Relaxed structures from a DFT study of an N dangling bond (backed by two Si) near the interface of Si3N4 on Si(001)

They can include metastable forms and reference structures, such as a clean host or a free molecule. Learned potentials proposed many of the starting structures, and made any amorphous part.

A reaction's end (H19N72Si163, net moment 1 μB), relaxed in HSE06:
254
Lattice="11.5491 0 0 0 11.5491 0 0.5542 0.4135 28.1478" pbc="T T T"
H 7.29 2.581 0.018
Si 6.557 8.954 0.014
N 6.963 3.552 0.091
N 6.554 10.642 0.115
N 11.531 4.848 0.304
N 4.094 3.917 0.477
N 4.159 0.226 0.566
Si 9.724 0.429 0.806
Si 9.719 8.472 0.933
Si 10.07 4.475 1.008
Si 2.536 3.409 1.134
Si 5.689 3.808 1.234
Si 2.553 11.503 1.223
Si 2.81 7.706 1.315
Si 5.643 11.411 1.406
Si 5.208 7.832 1.534
Si 9.945 2.313 2.267
Si 2.097 5.632 2.274
Si 9.755 6.404 2.348
Si 5.88 5.816 2.516
Si 9.635 10.172 2.495
Si 5.997 1.906 2.583
Si 2.174 9.619 2.571
Si 2.269 1.778 2.712
Si 5.712 9.67 2.921
Si 0.182 6.012 3.66
Si 0.203 2.114 3.799
Si 8.026 2.126 3.755
Si 7.875 6.035 3.766
Si 0.109 9.86 3.763
Si 3.937 5.763 3.861
Si 7.819 9.832 3.953
Si 4.147 1.915 4.059
Si 3.841 9.722 4.22
Si 0.177 4.088 5.105
Si 7.925 4.064 5.118
Si 0.158 7.895 5.123
Si 0.169 0.195 5.204
Si 7.888 0.243 5.245
Si 7.852 7.872 5.242
Si 4.04 3.925 5.287
Si 3.945 7.68 5.306
Si 4.008 0.106 5.498
Si 9.825 4.045 6.516
Si 9.809 7.841 6.549
Si 9.81 0.159 6.608
Si 2.061 4.018 6.557
Si 6.012 4.022 6.554
Si 2.017 7.823 6.6
Si 5.924 7.82 6.595
Si 2.015 0.183 6.693
Si 6.008 0.165 6.697
Si 9.809 2.137 7.916
Si 9.809 5.935 7.937
Si 2.035 2.141 7.983
Si 5.972 2.137 7.977
Si 2.049 5.917 7.956
Si 5.962 5.917 7.959
Si 2.062 9.745 7.971
Si 5.968 9.734 7.978
Si 9.806 9.749 7.955
Si 4.004 2.145 9.292
Si 7.905 2.141 9.314
Si 11.683 2.141 9.349
Si 4.003 5.946 9.284
Si 7.883 5.938 9.312
Si 11.708 5.922 9.338
Si 7.882 9.723 9.341
Si 4.014 9.754 9.305
Si 11.715 9.73 9.354
Si 4.012 0.173 10.589
Si 7.887 0.173 10.599
Si 11.713 0.165 10.624
Si 3.995 4.061 10.68
Si 7.877 4.056 10.715
Si 11.712 4.051 10.742
Si 4.011 7.832 10.702
Si 7.868 7.806 10.743
Si 11.724 7.806 10.751
Si 5.945 0.214 11.918
Si 2.101 0.197 11.954
Si 5.911 4.078 12.043
Si 9.795 11.665 11.965
Si 2.109 4.073 12.096
Si 9.794 4.066 12.092
Si 2.117 7.821 12.125
Si 5.914 7.819 12.104
Si 9.793 7.776 12.111
Si 5.879 2.119 13.311
Si 9.804 2.053 13.266
Si 2.072 9.85 13.329
Si 5.973 9.864 13.277
Si 2.145 2.096 13.35
Si 9.791 9.754 13.355
Si 2.139 5.923 13.603
Si 5.879 5.904 13.563
Si 9.8 5.912 13.597
Si 7.852 2.019 14.528
Si 11.727 2.022 14.592
Si 4.044 10.018 14.573
Si 7.859 9.738 14.68
Si 11.706 9.777 14.712
Si 4.024 2.187 14.79
Si 7.81 5.842 14.925
Si 11.762 5.922 14.988
Si 4.024 5.915 15.118
Si 7.85 11.722 15.924
Si 4.118 8.215 15.974
Si 11.646 11.726 16.017
Si 4.014 0.277 16.129
Si 7.866 3.737 16.081
Si 11.72 3.788 16.099
Si 7.771 7.868 16.149
Si 11.842 7.979 16.244
Si 3.996 3.8 16.572
H 9.623 9.809 17.11
Si 9.69 0.682 17.275
Si 9.8 3.151 17.285
Si 9.746 8.319 17.298
Si 2.358 8.683 17.399
Si 6.032 11.704 17.391
Si 1.991 11.79 17.402
Si 5.903 8.531 17.466
Si 6.172 3.214 17.651
Si 1.81 3.307 17.736
N 6.081 10.133 18.172
N 2.113 10.249 18.256
N 1.628 1.643 18.48
N 6.282 1.554 18.46
N 2.77 7.436 18.549
N 5.646 7.379 18.739
H 6.375 6.678 18.813
N 9.813 3.989 18.874
N 6.653 4.335 18.946
N 1.342 4.519 18.946
H 11.587 7.196 18.886
H 6.815 10.095 18.887
N 4.02 5.099 19.437
Si 4.174 6.833 19.414
N 11.143 9.895 19.432
Si 9.943 11.161 19.388
Si 1.357 7.337 19.538
Si 9.833 8.723 19.603
Si 8.232 4.068 19.671
Si 11.337 4.242 19.765
Si 1.254 10.153 19.79
Si 0.793 1.371 20.05
N 8.761 10.084 20.098
N 10.682 0.875 20.214
Si 6.421 1.702 20.219
Si 5.375 4.308 20.194
Si 2.476 4.895 20.269
H 10.064 1.65 20.425
N 1.637 8.734 20.548
N 7.829 2.632 20.62
N 5.108 2.713 20.701
N 0.519 2.927 20.672
N 1.745 6.334 20.814
N 1.605 11.541 20.802
H 4.008 10.257 20.882
N 9.306 7.775 20.974
H 6.13 8.678 21.041
N 8.401 5.058 21.078
N 4.156 7.169 21.187
N 10.955 5.069 21.267
N 5.997 0.578 21.504
Si 2.579 7.72 21.528
H 6.523 5.794 21.611
Si 8.359 9.236 21.576
N 5.783 5.109 21.67
Si 9.602 6.164 21.675
N 6.634 9.246 21.719
N 3.095 4.383 21.821
N 4 10.414 21.889
Si 8.316 3.602 21.993
Si 11.261 3.499 22.056
Si 4.89 1.805 22.157
Si 4.285 5.703 22.224
Si 2.662 11.487 22.228
Si 5.712 10.59 22.289
N 3.175 1.589 22.366
N 9.796 2.781 22.377
H 11.627 8.726 22.457
Si 2.509 3.119 22.849
H 11.025 11.599 22.799
N 11.321 7.955 23.038
N 2.417 8.069 23.115
N 0.826 3.075 23.242
N 8.981 9.571 23.194
N 9.277 6.447 23.4
N 8.019 3.828 23.704
N 5.457 2.042 23.807
Si 9.822 8.116 23.793
N 2.094 10.848 23.79
N 10.893 11.553 23.806
N 8.233 0.965 23.856
Si 9.123 2.43 23.903
N 4.221 5.939 23.933
Si 1.113 7.428 23.945
N 6.067 10.83 24
N 1.361 5.79 24.158
Si 9.235 11.098 24.167
H 4.425 7.927 24.252
Si 2.665 9.261 24.299
Si 6.6 0.89 24.44
N 3.09 3.525 24.39
Si 8.405 5.351 24.468
H 0.611 5.298 24.636
N 4.301 8.839 24.679
Si 2.834 5.194 24.791
Si 0.799 11.547 24.765
Si 12.002 2.763 24.871
N 7.045 6.297 24.893
Si 5.5 5.63 25.029
N 10.29 2.545 25.076
Si 4.48 2.785 25.066
N 1.411 8.465 25.307
Si 5.568 9.769 25.277
N 1.305 1.482 25.53
N 10.08 8.466 25.496
N 5.252 4.125 25.799
N 8.8 10.86 25.841
N 11.958 4.068 25.99
N 9.143 4.93 26.002
N 11.883 10.72 26.134
N 6.591 1.016 26.186
N 3.95 1.679 26.272
Si 10.304 3.739 26.27
N 6.989 8.839 26.27
Si 11.663 9.035 26.253
Si 8.814 9.25 26.326
Si 6.781 7.071 26.445
N 2.83 5.307 26.528
N 4.788 10.555 26.54
N 5.211 6.502 26.582
H 11.165 6.905 26.568
Si 2.346 1.68 26.92
Si 5.062 0.616 26.994
H 4.047 10.029 26.979
Si 8.009 11.944 27.029
Si 4.459 5.042 27.084
H 11.606 6.733 27.158
Si 1.447 4.528 27.263
H 10.089 3.255 27.645
Si 8.631 5.119 27.672
N 7.814 6.6 27.697
Si 12.004 11.074 27.81
N 9.046 1.31 27.921
N 2.174 3.11 27.926
H 2.995 8.337 28.037
N 8.845 9.015 28.037
N 11.599 9.279 28.017
N 2.051 11.851 27.981
H 8.4 7.346 28.059

A reaction's end (H19N72Si163, net moment 1 μB), relaxed in HSE06:
254
Lattice="11.5491 0 0 0 11.5491 0 0.5542 0.4135 28.1478" pbc="T T T"
N 6.878 3.551 0.032
Si 6.58 8.943 0.008
N 11.118 8.919 0.062
N 6.556 10.636 0.119
N 11.449 4.93 0.181
N 4.053 3.932 0.472
N 4.151 0.21 0.569
Si 9.74 0.468 0.761
Si 9.928 4.527 0.981
Si 9.722 8.505 0.974
Si 2.501 3.449 1.148
Si 5.653 3.809 1.212
Si 2.55 11.51 1.245
Si 2.829 7.716 1.337
Si 5.639 11.405 1.403
Si 5.23 7.839 1.543
Si 9.943 2.346 2.262
Si 2.13 5.652 2.33
Si 9.772 6.393 2.393
Si 5.889 5.814 2.511
Si 5.985 1.915 2.57
Si 2.175 9.625 2.586
Si 9.636 10.152 2.578
Si 2.276 1.798 2.714
Si 5.712 9.678 2.931
Si 0.195 6.05 3.694
Si 0.208 2.142 3.797
Si 8.011 2.165 3.75
Si 7.873 6.059 3.778
Si 0.126 9.871 3.8
Si 3.965 5.776 3.884
Si 7.795 9.876 3.996
Si 4.15 1.934 4.065
Si 3.842 9.738 4.232
Si 0.183 4.11 5.118
Si 7.924 4.09 5.132
Si 0.167 0.225 5.215
Si 0.175 7.907 5.165
Si 7.883 0.291 5.266
Si 4.049 3.936 5.303
Si 3.957 7.698 5.321
Si 7.852 7.887 5.26
Si 4.009 0.126 5.503
Si 9.828 4.062 6.523
Si 9.811 0.183 6.619
Si 2.066 4.033 6.568
Si 6.016 4.038 6.572
Si 2.032 7.844 6.625
Si 5.928 7.844 6.612
Si 9.811 7.861 6.564
Si 2.018 0.206 6.701
Si 6.003 0.194 6.712
Si 9.813 2.157 7.929
Si 9.812 5.949 7.947
Si 2.039 2.159 7.994
Si 5.973 2.158 7.996
Si 2.057 5.93 7.969
Si 5.968 5.935 7.971
Si 2.07 9.768 7.983
Si 5.972 9.758 7.989
Si 9.808 9.77 7.964
Si 4.005 2.161 9.305
Si 7.909 2.156 9.325
Si 11.712 5.936 9.344
Si 4.009 5.96 9.295
Si 7.887 5.951 9.321
Si 4.019 9.775 9.316
Si 11.687 2.156 9.357
Si 7.885 9.739 9.35
Si 11.719 9.746 9.36
Si 4.017 0.189 10.599
Si 7.892 0.187 10.606
Si 11.716 0.178 10.63
Si 3.998 4.075 10.689
Si 7.881 4.069 10.723
Si 11.716 4.065 10.749
Si 4.014 7.847 10.707
Si 7.873 7.82 10.749
Si 11.728 7.819 10.754
Si 5.95 0.225 11.924
Si 2.104 0.207 11.958
Si 5.915 4.088 12.048
Si 9.799 11.674 11.969
Si 2.112 4.083 12.102
Si 9.798 4.076 12.097
Si 2.12 7.831 12.128
Si 5.918 7.828 12.107
Si 9.797 7.784 12.114
Si 5.883 2.127 13.314
Si 9.807 2.061 13.267
Si 2.075 9.858 13.329
Si 5.978 9.873 13.277
Si 2.148 2.104 13.352
Si 9.796 9.761 13.355
Si 2.143 5.931 13.606
Si 5.882 5.912 13.566
Si 9.804 5.919 13.6
Si 7.855 2.023 14.528
Si 11.729 2.025 14.591
Si 4.048 10.023 14.57
Si 7.862 9.74 14.678
Si 11.709 9.78 14.71
Si 4.027 2.191 14.79
Si 7.812 5.844 14.925
Si 11.765 5.924 14.989
Si 4.027 5.918 15.119
Si 7.853 11.723 15.921
Si 4.123 8.218 15.965
Si 11.647 11.727 16.013
Si 4.018 0.278 16.126
Si 7.869 3.738 16.08
Si 11.722 3.788 16.096
Si 7.776 7.87 16.144
Si 11.845 7.982 16.239
Si 3.998 3.797 16.575
H 9.624 9.809 17.1
Si 9.691 0.68 17.272
Si 9.803 3.148 17.28
Si 9.75 8.32 17.293
Si 2.363 8.68 17.389
Si 6.035 11.7 17.389
Si 1.994 11.784 17.395
Si 5.907 8.528 17.458
Si 6.175 3.206 17.648
Si 1.81 3.295 17.732
N 6.087 10.129 18.166
N 2.115 10.243 18.245
N 6.285 1.547 18.456
N 1.631 1.633 18.474
N 2.773 7.417 18.522
N 5.645 7.365 18.718
H 6.386 6.679 18.812
N 9.814 3.983 18.867
N 6.655 4.326 18.939
N 1.341 4.505 18.936
H 11.588 7.174 18.858
H 6.82 10.09 18.883
N 4.021 5.08 19.421
Si 4.175 6.814 19.393
N 11.142 9.887 19.416
Si 9.941 11.15 19.382
Si 1.357 7.317 19.51
Si 9.833 8.715 19.599
Si 8.234 4.061 19.665
Si 11.338 4.231 19.761
Si 1.252 10.143 19.779
Si 0.793 1.356 20.046
N 8.759 10.073 20.088
N 10.681 0.865 20.203
Si 6.424 1.693 20.219
Si 5.376 4.296 20.185
Si 2.477 4.879 20.256
H 10.064 1.639 20.417
N 1.637 8.715 20.515
N 7.832 2.625 20.612
N 5.111 2.703 20.698
N 0.518 2.914 20.661
N 1.745 6.319 20.79
N 1.603 11.525 20.797
H 4.011 10.259 20.879
N 9.311 7.764 20.965
H 6.127 8.669 21.039
N 8.404 5.05 21.069
N 4.157 7.152 21.16
N 10.957 5.052 21.265
N 6.003 0.571 21.505
Si 2.578 7.706 21.5
H 6.52 5.788 21.597
Si 8.361 9.226 21.575
N 5.783 5.099 21.657
Si 9.606 6.154 21.672
N 6.635 9.238 21.711
N 3.091 4.368 21.809
N 4.003 10.413 21.887
Si 11.258 3.476 22.048
Si 8.315 3.596 21.986
Si 4.888 1.793 22.153
Si 4.282 5.693 22.207
Si 2.656 11.476 22.233
Si 5.715 10.581 22.288
N 3.175 1.577 22.353
N 9.79 2.768 22.372
H 11.618 8.735 22.477
Si 2.503 3.1 22.835
H 11.059 11.534 22.85
N 11.328 7.954 23.052
N 2.437 8.069 23.076
N 0.822 3.021 23.227
N 8.981 9.562 23.182
N 9.276 6.432 23.387
N 8.012 3.818 23.696
N 5.44 2.028 23.814
Si 9.825 8.103 23.813
N 2.104 10.837 23.793
N 8.229 0.949 23.857
Si 9.111 2.415 23.895
N 4.222 5.921 23.915
Si 1.142 7.442 23.942
N 10.896 11.508 23.853
N 6.078 10.825 23.997
N 1.369 5.788 24.106
H 4.481 7.925 24.197
Si 9.231 11.071 24.17
Si 2.705 9.246 24.273
Si 6.596 0.883 24.435
N 3.071 3.507 24.383
H 0.598 5.281 24.522
Si 8.404 5.345 24.457
N 4.348 8.827 24.638
Si 11.989 2.691 24.85
Si 2.826 5.186 24.756
Si 0.793 11.435 24.827
N 7.042 6.29 24.887
Si 5.496 5.624 25.019
N 10.274 2.514 25.073
Si 4.461 2.779 25.068
N 1.514 8.457 25.288
Si 5.582 9.766 25.273
N 10.041 8.421 25.488
N 1.256 1.416 25.576
N 5.234 4.122 25.791
N 11.966 4.04 25.917
N 8.794 10.856 25.85
N 9.134 4.909 25.997
N 6.571 1.009 26.186
Si 10.314 3.737 26.234
N 11.924 10.55 26.186
N 3.918 1.705 26.308
N 6.989 8.842 26.29
Si 8.847 9.235 26.321
Si 6.777 7.073 26.435
Si 11.77 8.768 26.413
N 2.818 5.305 26.502
N 4.763 10.559 26.514
N 5.204 6.5 26.572
Si 2.305 1.686 26.947
H 11.67 7.34 26.878
Si 5.034 0.614 26.991
H 4.029 10.02 26.951
Si 7.987 11.926 27.013
Si 4.447 5.046 27.07
Si 1.432 4.523 27.178
H 10.19 3.259 27.621
Si 8.596 5.101 27.661
N 7.801 6.599 27.693
Si 12.022 11.027 27.817
N 9.008 1.299 27.946
N 2.085 3.146 27.958
H 8.428 7.331 28.017
N 8.874 9.021 28.048
N 2.026 11.879 28.026
H 7.754 2.996 28.11
H 11.99 6.343 28.117
H 3.006 8.324 28.058

A reaction's end (H17N72Si163, net moment 1 μB), relaxed in HSE06:
252
Lattice="11.5491 0 0 0 11.5491 0 0.5542 0.4135 28.1478" pbc="T T T"
H 7.268 2.577 0.008
Si 6.558 8.95 0.022
N 6.938 3.547 0.08
N 11.423 4.99 0.149
N 6.555 10.637 0.119
N 4.075 3.933 0.47
N 4.158 0.224 0.569
Si 9.72 0.438 0.806
Si 9.723 8.47 0.943
Si 10.048 4.52 0.96
Si 2.511 3.439 1.125
Si 5.67 3.808 1.228
Si 2.55 11.52 1.229
Si 2.804 7.725 1.312
Si 5.643 11.411 1.407
Si 5.202 7.836 1.537
Si 9.96 2.34 2.241
Si 2.087 5.655 2.274
Si 9.75 6.41 2.349
Si 5.872 5.816 2.512
Si 9.633 10.181 2.492
Si 5.995 1.911 2.579
Si 2.169 9.634 2.572
Si 2.271 1.802 2.705
Si 5.711 9.673 2.924
Si 8.034 2.139 3.737
Si 0.173 6.02 3.664
Si 0.202 2.124 3.792
Si 7.867 6.038 3.763
Si 0.104 9.869 3.764
Si 3.929 5.764 3.857
Si 7.819 9.837 3.952
Si 4.147 1.922 4.056
Si 3.837 9.728 4.219
Si 0.174 4.093 5.104
Si 7.923 4.068 5.114
Si 0.152 7.903 5.123
Si 0.166 0.205 5.2
Si 7.889 0.254 5.234
Si 7.848 7.876 5.239
Si 4.036 3.928 5.287
Si 3.938 7.684 5.301
Si 4.003 0.113 5.495
Si 9.822 4.051 6.514
Si 9.804 7.846 6.549
Si 9.807 0.167 6.603
Si 2.057 4.022 6.557
Si 6.01 4.027 6.552
Si 2.012 7.827 6.599
Si 5.919 7.823 6.59
Si 2.011 0.19 6.691
Si 6.008 0.173 6.689
Si 9.806 2.142 7.914
Si 9.806 5.939 7.936
Si 2.032 2.145 7.983
Si 5.969 2.142 7.974
Si 2.046 5.921 7.956
Si 5.96 5.922 7.956
Si 5.965 9.74 7.971
Si 2.059 9.75 7.968
Si 9.802 9.756 7.951
Si 4.002 2.148 9.292
Si 7.902 2.145 9.312
Si 11.68 2.144 9.348
Si 4.001 5.949 9.283
Si 7.88 5.941 9.31
Si 11.705 5.925 9.337
Si 7.878 9.727 9.338
Si 4.012 9.759 9.302
Si 11.712 9.734 9.351
Si 4.01 0.176 10.588
Si 7.884 0.176 10.597
Si 11.71 0.168 10.623
Si 3.993 4.064 10.679
Si 7.875 4.06 10.714
Si 11.71 4.054 10.742
Si 4.009 7.837 10.699
Si 7.866 7.811 10.741
Si 11.721 7.81 10.748
Si 5.943 0.216 11.918
Si 2.099 0.198 11.954
Si 5.909 4.08 12.042
Si 9.791 11.667 11.963
Si 2.106 4.075 12.096
Si 9.791 4.068 12.091
Si 2.114 7.824 12.123
Si 5.912 7.822 12.102
Si 9.79 7.779 12.11
Si 5.878 2.12 13.31
Si 9.802 2.055 13.265
Si 2.069 9.852 13.329
Si 5.972 9.866 13.277
Si 2.142 2.097 13.35
Si 9.79 9.756 13.354
Si 2.136 5.925 13.602
Si 5.878 5.907 13.563
Si 9.798 5.914 13.596
Si 7.851 2.019 14.528
Si 11.724 2.022 14.592
Si 4.042 10.018 14.572
Si 7.857 9.738 14.681
Si 11.703 9.778 14.713
Si 4.022 2.188 14.789
Si 7.808 5.844 14.925
Si 11.759 5.923 14.989
Si 4.022 5.918 15.116
Si 7.849 11.723 15.926
Si 4.116 8.216 15.973
Si 11.643 11.725 16.019
Si 4.013 0.277 16.129
Si 7.866 3.737 16.081
Si 11.719 3.788 16.099
Si 7.771 7.869 16.15
Si 11.839 7.98 16.246
Si 3.995 3.799 16.572
H 9.619 9.809 17.119
Si 9.687 0.68 17.281
Si 9.799 3.15 17.286
Si 9.744 8.319 17.305
Si 2.356 8.682 17.398
Si 6.03 11.704 17.392
Si 1.991 11.788 17.401
Si 5.902 8.531 17.465
Si 6.173 3.212 17.651
Si 1.81 3.306 17.736
N 6.081 10.133 18.173
N 2.112 10.248 18.257
N 1.629 1.641 18.48
N 6.282 1.552 18.461
N 2.768 7.435 18.548
N 5.645 7.379 18.738
H 6.374 6.676 18.809
N 9.812 3.99 18.874
N 6.654 4.332 18.946
N 1.341 4.52 18.945
H 11.587 7.197 18.89
H 6.813 10.095 18.889
N 4.021 5.099 19.436
Si 4.174 6.833 19.413
N 11.144 9.891 19.434
Si 9.944 11.156 19.396
Si 1.357 7.337 19.54
Si 9.834 8.72 19.614
Si 8.232 4.067 19.672
Si 11.337 4.241 19.763
Si 1.255 10.152 19.792
Si 0.795 1.368 20.05
N 8.768 10.081 20.119
N 10.686 0.871 20.218
Si 6.422 1.7 20.22
Si 5.375 4.305 20.192
Si 2.475 4.895 20.267
H 10.067 1.647 20.423
N 7.831 2.63 20.619
N 1.639 8.733 20.55
N 5.111 2.711 20.704
N 0.517 2.925 20.667
N 1.746 6.333 20.816
N 1.608 11.538 20.804
H 4.012 10.253 20.885
N 9.312 7.77 20.985
H 6.146 8.677 21.047
N 8.403 5.056 21.082
N 4.156 7.169 21.185
N 10.956 5.065 21.268
N 6.002 0.575 21.508
Si 2.58 7.721 21.532
H 6.525 5.793 21.604
Si 8.369 9.227 21.599
N 5.785 5.108 21.665
Si 9.606 6.158 21.68
N 6.643 9.24 21.733
N 3.097 4.379 21.815
N 4.005 10.41 21.892
Si 8.316 3.598 21.994
Si 11.26 3.492 22.052
Si 4.893 1.801 22.16
Si 4.287 5.702 22.216
Si 2.665 11.482 22.231
Si 5.717 10.587 22.293
N 3.179 1.584 22.366
N 9.795 2.777 22.379
H 11.618 8.738 22.481
Si 2.511 3.115 22.843
H 11.027 11.599 22.807
N 11.322 7.957 23.052
N 2.418 8.075 23.119
N 0.828 3.063 23.233
N 8.988 9.552 23.226
N 9.286 6.434 23.408
N 8.014 3.821 23.704
N 5.454 2.036 23.815
Si 9.832 8.094 23.823
N 2.099 10.847 23.798
N 10.897 11.549 23.815
N 8.236 0.956 23.867
Si 9.121 2.425 23.906
N 4.224 5.942 23.922
Si 1.117 7.426 23.948
N 6.07 10.827 24.003
N 1.367 5.787 24.131
H 4.433 7.93 24.249
Si 9.241 11.091 24.18
Si 2.67 9.258 24.309
Si 6.601 0.886 24.445
N 3.093 3.525 24.382
Si 8.399 5.343 24.468
H 0.615 5.287 24.598
N 4.306 8.837 24.686
Si 2.838 5.196 24.772
Si 0.807 11.553 24.771
Si 11.997 2.763 24.861
N 7.045 6.301 24.888
Si 5.499 5.637 25.023
N 10.287 2.543 25.078
Si 4.479 2.791 25.069
N 1.414 8.45 25.322
Si 5.569 9.773 25.282
N 1.304 1.492 25.534
N 10.107 8.409 25.546
N 5.251 4.134 25.794
N 8.814 10.841 25.853
N 11.955 4.085 25.95
N 9.129 4.924 26.003
N 11.895 10.723 26.14
N 6.589 1.008 26.19
N 3.942 1.709 26.298
Si 10.309 3.751 26.262
N 6.992 8.84 26.277
Si 11.672 9.045 26.259
Si 8.829 9.23 26.346
Si 6.776 7.076 26.441
N 2.83 5.324 26.505
N 4.775 10.567 26.532
N 5.206 6.511 26.572
Si 2.328 1.716 26.933
Si 5.053 0.625 26.998
H 4.045 10.034 26.981
Si 8.01 11.935 27.033
Si 4.451 5.054 27.074
Si 1.42 4.593 27.225
H 10.115 3.266 27.64
Si 8.605 5.114 27.662
N 7.798 6.598 27.697
Si 12.003 11.082 27.816
N 9.042 1.312 27.917
N 2.118 3.165 27.928
H 2.994 8.35 28.033
N 11.601 9.275 28.02
N 2.042 11.882 27.991
H 8.392 7.337 28.063
N 8.844 9.005 28.054
